Relaxed structures: F-43m GaSb(110) on Pn-3m Cu2O(110)

1 cell of GaSb(110) on 1 of Cu2O(110), with [1-10] along [001]; the film is strained by −1.9% and −1.9% in the plane and +1.2% along its normal. The learned potential PET-MAD placed the film on the substrate, for up to three pairs of terminations. DFT then relaxed up to 6 Å on each side of the interface, with the rest of the substrate held and the rest of the film rigid, and the same atoms of each slab alone.

The strained slab of F-43m GaSb(110) alone (11 Ga and 11 Sb atoms), relaxed in r2SCAN+rVV10:
22
Lattice="4.2398 0 0 0 5.996 0 0 0 35.84" pbc="T T F"
Sb 3.056 0.563 6.686
Ga 0.936 1.857 7.479
Ga 3.058 5.355 9.071
Sb 0.938 3.804 9.213
Sb 3.059 0.771 11.331
Ga 0.939 2.306 11.388
Sb 0.938 3.793 13.549
Ga 3.059 5.321 13.549
Sb 3.058 0.795 15.735
Ga 0.939 2.323 15.735
Sb 0.938 3.793 17.921
Ga 3.059 5.321 17.921
Sb 3.058 0.795 20.107
Ga 0.939 2.323 20.107
Sb 0.938 3.793 22.293
Ga 3.059 5.321 22.293
Sb 3.059 0.772 24.501
Ga 0.94 2.308 24.457
Sb 0.937 3.805 26.619
Ga 3.059 5.356 26.769
Ga 0.933 1.858 28.347
Sb 3.053 0.57 29.145
